Relaxed structures: Pm-3m PrHg(100) on Pbam PbZrO3(001)

9 cells of PrHg(100) on 2 of PbZrO3(001), with [001] along [100]; the film is strained by +2.9% and +2.5% in the plane and −5.4% along its normal. The learned potential PET-MAD placed the film on the substrate, for up to three pairs of terminations. DFT then relaxed up to 6 Å on each side of the interface, with the rest of the substrate held and the rest of the film rigid, and the same atoms of each slab alone.

The interface (36 Hg, 144 O, 48 Pb, 36 Pr and 48 Zr atoms), relaxed in r2SCAN+rVV10:
312
Lattice="11.761 0 0 0 11.8044 0 0 0 51.84" pbc="T T F"
Pb 0.816 1.592 6.797
Pb 6.697 1.592 6.797
Pb 3.758 4.315 6.796
Pb 9.639 4.315 6.796
Pb 1.85 7.668 7.139
Pb 7.73 7.668 7.139
O 4.185 7.847 7.101
O 10.066 7.847 7.101
O 1.24 9.854 7.1
O 7.12 9.854 7.1
Pb 4.792 10.034 7.133
Pb 10.672 10.034 7.133
O 4.606 2.264 7.263
O 10.486 2.264 7.263
O 1.671 3.641 7.263
O 7.551 3.641 7.263
O 0.28 0.316 8.69
O 6.161 0.316 8.69
O 3.228 5.578 8.695
O 9.108 5.578 8.695
O 0.258 6.092 8.932
O 6.138 6.092 8.932
O 3.192 11.617 8.928
O 9.073 11.617 8.928
Zr 4.489 7.271 9.066
Zr 10.369 7.271 9.066
Zr 1.544 10.436 9.065
Zr 7.425 10.436 9.065
Zr 4.364 1.495 9.2
Zr 10.244 1.495 9.2
Zr 1.427 4.406 9.2
Zr 7.307 4.406 9.2
O 2.529 8.52 9.206
O 8.41 8.52 9.206
O 5.467 9.186 9.205
O 11.347 9.186 9.205
O 2.973 2.888 9.707
O 8.853 2.888 9.707
O 0.034 3.013 9.705
O 5.915 3.013 9.705
O 4.12 7.146 11.13
O 10.001 7.146 11.13
O 1.182 10.557 11.129
O 7.062 10.557 11.129
O 4.71 1.018 11.209
O 10.591 1.018 11.209
Pb 1.242 1.542 11.187
Pb 7.123 1.542 11.187
Pb 4.179 4.365 11.188
Pb 10.06 4.365 11.188
O 1.774 4.884 11.21
O 7.654 4.884 11.21
Pb 1.685 7.46 11.198
Pb 7.566 7.46 11.198
Pb 4.629 10.252 11.2
Pb 10.509 10.252 11.2
O 0.182 2.816 12.971
O 6.062 2.816 12.971
O 3.122 3.086 12.971
O 9.002 3.086 12.971
O 2.759 8.718 12.971
O 8.639 8.718 12.971
O 5.699 8.989 12.971
O 11.579 8.989 12.971
Zr 4.36 1.469 13.237
Zr 10.241 1.469 13.237
Zr 1.42 4.433 13.237
Zr 7.301 4.433 13.237
Zr 4.46 7.371 13.237
Zr 10.341 7.371 13.237
Zr 1.52 10.335 13.237
Zr 7.401 10.335 13.237
O 2.94 0 13.417
O 8.821 0 13.417
O 0 5.902 13.417
O 5.88 5.902 13.417
O 0 0 13.624
O 5.88 0 13.624
O 2.94 5.902 13.624
O 8.821 5.902 13.624
Pb 1.189 1.45 15.282
Pb 7.069 1.45 15.282
O 4.562 1.858 15.282
O 10.443 1.858 15.282
O 1.622 4.045 15.282
O 7.502 4.045 15.282
Pb 4.129 4.452 15.282
Pb 10.009 4.452 15.282
Pb 1.752 7.352 15.282
Pb 7.632 7.352 15.282
O 4.259 7.76 15.282
O 10.139 7.76 15.282
O 1.319 9.947 15.282
O 7.199 9.947 15.282
Pb 4.692 10.354 15.282
Pb 10.572 10.354 15.282
O 0 0 16.94
O 5.88 0 16.94
O 2.94 5.902 16.94
O 8.821 5.902 16.94
O 2.94 0 17.147
O 8.821 0 17.147
O 0 5.902 17.147
O 5.88 5.902 17.147
Zr 4.36 1.469 17.327
Zr 10.241 1.469 17.327
Zr 1.42 4.433 17.327
Zr 7.301 4.433 17.327
Zr 4.46 7.371 17.327
Zr 10.341 7.371 17.327
Zr 1.52 10.335 17.327
Zr 7.401 10.335 17.327
O 0.182 2.816 17.593
O 6.062 2.816 17.593
O 3.122 3.086 17.593
O 9.002 3.086 17.593
O 2.759 8.718 17.593
O 8.639 8.718 17.593
O 5.699 8.989 17.593
O 11.579 8.989 17.593
O 4.705 1.11 19.378
O 10.585 1.11 19.378
Pb 1.231 1.52 19.378
Pb 7.112 1.52 19.378
Pb 4.172 4.382 19.378
Pb 10.052 4.382 19.378
O 1.764 4.792 19.378
O 7.645 4.792 19.378
O 4.116 7.013 19.378
O 9.997 7.013 19.378
Pb 1.709 7.422 19.378
Pb 7.589 7.422 19.378
Pb 4.649 10.284 19.378
Pb 10.53 10.284 19.378
O 1.176 10.694 19.378
O 7.056 10.694 19.378
O 0.182 2.816 21.164
O 6.062 2.816 21.164
O 3.122 3.086 21.164
O 9.002 3.086 21.164
O 2.759 8.718 21.164
O 8.639 8.718 21.164
O 5.699 8.989 21.164
O 11.579 8.989 21.164
Zr 4.36 1.469 21.43
Zr 10.241 1.469 21.43
Zr 1.42 4.433 21.43
Zr 7.301 4.433 21.43
Zr 4.46 7.371 21.43
Zr 10.341 7.371 21.43
Zr 1.52 10.335 21.43
Zr 7.401 10.335 21.43
O 2.94 0 21.61
O 8.821 0 21.61
O 0 5.902 21.61
O 5.88 5.902 21.61
O 0 0 21.817
O 5.88 0 21.817
O 2.94 5.902 21.817
O 8.821 5.902 21.817
Pb 1.189 1.45 23.475
Pb 7.069 1.45 23.475
O 4.562 1.858 23.475
O 10.443 1.858 23.475
O 1.622 4.045 23.475
O 7.502 4.045 23.475
Pb 4.129 4.452 23.475
Pb 10.009 4.452 23.475
Pb 1.752 7.352 23.475
Pb 7.632 7.352 23.475
O 4.259 7.76 23.475
O 10.139 7.76 23.475
O 1.319 9.947 23.475
O 7.199 9.947 23.475
Pb 4.692 10.354 23.475
Pb 10.572 10.354 23.475
O 0 0 25.133
O 5.88 0 25.133
O 2.94 5.902 25.133
O 8.821 5.902 25.133
O 8.671 0.198 25.283
O 2.745 0.263 25.27
O 5.663 5.668 25.277
Zr 4.393 1.439 25.496
Zr 10.254 1.44 25.474
Zr 1.467 4.454 25.485
Zr 7.298 4.499 25.485
O 11.538 5.643 25.47
Zr 4.432 7.371 25.539
O 6.215 2.709 25.597
Zr 10.281 7.401 25.559
O 2.764 8.668 25.621
Zr 7.385 10.348 25.565
Zr 1.598 10.371 25.555
O 0.294 2.743 25.706
O 3.267 3.193 25.656
O 9.12 3.177 25.723
O 8.73 8.777 25.78
O 5.832 8.879 25.813
O 11.711 8.892 25.834
Pb 7.289 1.676 27.326
Pb 10.28 4.506 27.276
Pb 1.276 1.497 27.401
Pb 4.264 4.357 27.378
Pb 7.119 7.544 27.542
Pb 1.501 7.66 27.523
Pb 10.524 10.192 27.509
O 1.04 10.906 27.538
O 10.577 1.438 27.621
O 4.711 1.686 27.624
O 7.432 4.207 27.617
O 1.776 4.418 27.614
O 4.398 7.033 27.623
O 10.161 7.009 27.627
O 7.428 10.835 27.584
Pb 4.238 10.174 27.789
Zr 7.121 10.191 29.431
Zr 1.422 10.092 29.5
Zr 4.462 1.403 29.598
Zr 10.23 1.453 29.6
Zr 1.472 4.542 29.594
Zr 7.322 4.538 29.577
Zr 10.37 7.578 29.597
Zr 4.386 7.655 29.616
O 0.01 3.045 29.782
O 3.005 2.98 29.837
O 5.908 6.047 29.928
O 8.801 5.98 29.915
O 3.011 11.66 29.852
O 5.917 2.95 29.962
O 8.823 2.977 29.958
O 0.042 6.01 30.027
O 11.719 11.723 29.963
O 8.785 0.034 30.069
O 2.907 6.076 30.058
O 8.818 8.947 30.174
O 5.913 11.803 30.243
O 0.063 8.841 30.578
O 2.883 8.872 30.591
O 5.851 8.905 30.667
Pr 1.487 1.47 31.204
Pr 4.36 4.498 31.367
Pr 10.284 4.504 31.375
Pr 7.38 1.517 31.501
Pr 7.429 7.376 31.534
Pr 10.263 10.436 31.516
Pr 4.332 10.417 31.728
Pr 1.474 7.3 31.812
Hg 10.565 1.609 32.767
Hg 7.18 4.511 32.767
Hg 4.251 1.489 32.884
Hg 10.203 7.294 33.174
Hg 4.688 7.349 33.581
Hg 1.154 11.346 33.787
Pr 1.236 3.835 33.922
Hg 8.646 11.441 34.025
Hg 9.239 3.618 34.399
Hg 4.803 3.843 34.395
Pr 6.819 9.471 35.459
Pr 10.81 9.478 35.491
Pr 6.843 1.671 35.562
Pr 6.997 5.779 35.638
Pr 2.989 9.457 35.552
Pr 3.015 1.54 35.743
Pr 10.921 1.478 35.828
Pr 2.971 5.778 35.839
Pr 10.872 5.767 35.794
Hg 1.051 3.638 37.517
Hg 4.971 3.638 37.517
Hg 8.891 3.638 37.517
Hg 1.051 7.573 37.517
Hg 4.971 7.573 37.517
Hg 8.891 7.573 37.517
Hg 1.051 11.508 37.517
Hg 4.971 11.508 37.517
Hg 8.891 11.508 37.517
Pr 3.011 1.671 39.327
Pr 6.931 1.671 39.327
Pr 10.852 1.671 39.327
Pr 3.011 5.605 39.327
Pr 6.931 5.605 39.327
Pr 10.852 5.605 39.327
Pr 3.011 9.54 39.327
Pr 6.931 9.54 39.327
Pr 10.852 9.54 39.327
Hg 1.058 3.64 41.242
Hg 4.979 3.64 41.242
Hg 8.899 3.64 41.242
Hg 1.058 7.575 41.242
Hg 4.979 7.575 41.242
Hg 8.899 7.575 41.242
Hg 1.058 11.51 41.242
Hg 4.979 11.51 41.242
Hg 8.899 11.51 41.242
Pr 3.016 1.661 43.158
Pr 6.936 1.661 43.158
Pr 10.857 1.661 43.158
Pr 3.016 5.595 43.158
Pr 6.936 5.595 43.158
Pr 10.857 5.595 43.158
Pr 3.016 9.53 43.158
Pr 6.936 9.53 43.158
Pr 10.857 9.53 43.158
Hg 1.056 3.627 44.873
Hg 4.977 3.627 44.873
Hg 8.897 3.627 44.873
Hg 1.056 7.562 44.873
Hg 4.977 7.562 44.873
Hg 8.897 7.562 44.873
Hg 1.056 11.496 44.873
Hg 4.977 11.496 44.873
Hg 8.897 11.496 44.873

The strained slab of Pm-3m PrHg(100) alone (36 Hg and 36 Pr atoms), relaxed in r2SCAN+rVV10:
72
Lattice="11.761 0 0 0 11.8044 0 0 0 25.92" pbc="T T F"
Pr 2.909 1.445 6.744
Pr 6.83 1.445 6.744
Pr 10.75 1.445 6.744
Pr 2.909 5.38 6.744
Pr 6.83 5.38 6.744
Pr 10.75 5.38 6.744
Pr 2.909 9.315 6.744
Pr 6.83 9.315 6.744
Pr 10.75 9.315 6.744
Hg 0.95 3.413 8.327
Hg 4.87 3.413 8.327
Hg 8.791 3.413 8.327
Hg 0.95 7.347 8.327
Hg 4.87 7.347 8.327
Hg 8.791 7.347 8.327
Hg 0.95 11.282 8.327
Hg 4.87 11.282 8.327
Hg 8.791 11.282 8.327
Pr 2.909 1.446 10.277
Pr 6.829 1.446 10.277
Pr 10.749 1.446 10.277
Pr 2.909 5.381 10.277
Pr 6.829 5.381 10.277
Pr 10.749 5.381 10.277
Pr 2.909 9.316 10.277
Pr 6.829 9.316 10.277
Pr 10.749 9.316 10.277
Hg 0.947 3.415 12.059
Hg 4.867 3.415 12.059
Hg 8.787 3.415 12.059
Hg 0.947 7.349 12.059
Hg 4.867 7.349 12.059
Hg 8.787 7.349 12.059
Hg 0.947 11.284 12.059
Hg 4.867 11.284 12.059
Hg 8.787 11.284 12.059
Pr 2.907 1.447 13.869
Pr 6.827 1.447 13.869
Pr 10.748 1.447 13.869
Pr 2.907 5.382 13.869
Pr 6.827 5.382 13.869
Pr 10.748 5.382 13.869
Pr 2.907 9.317 13.869
Pr 6.827 9.317 13.869
Pr 10.748 9.317 13.869
Hg 0.954 3.417 15.785
Hg 4.875 3.417 15.785
Hg 8.795 3.417 15.785
Hg 0.954 7.352 15.785
Hg 4.875 7.352 15.785
Hg 8.795 7.352 15.785
Hg 0.954 11.286 15.785
Hg 4.875 11.286 15.785
Hg 8.795 11.286 15.785
Pr 2.912 1.437 17.701
Pr 6.832 1.437 17.701
Pr 10.752 1.437 17.701
Pr 2.912 5.372 17.701
Pr 6.832 5.372 17.701
Pr 10.752 5.372 17.701
Pr 2.912 9.307 17.701
Pr 6.832 9.307 17.701
Pr 10.752 9.307 17.701
Hg 0.952 3.403 19.416
Hg 4.873 3.403 19.416
Hg 8.793 3.403 19.416
Hg 0.952 7.338 19.416
Hg 4.873 7.338 19.416
Hg 8.793 7.338 19.416
Hg 0.952 11.273 19.416
Hg 4.873 11.273 19.416
Hg 8.793 11.273 19.416
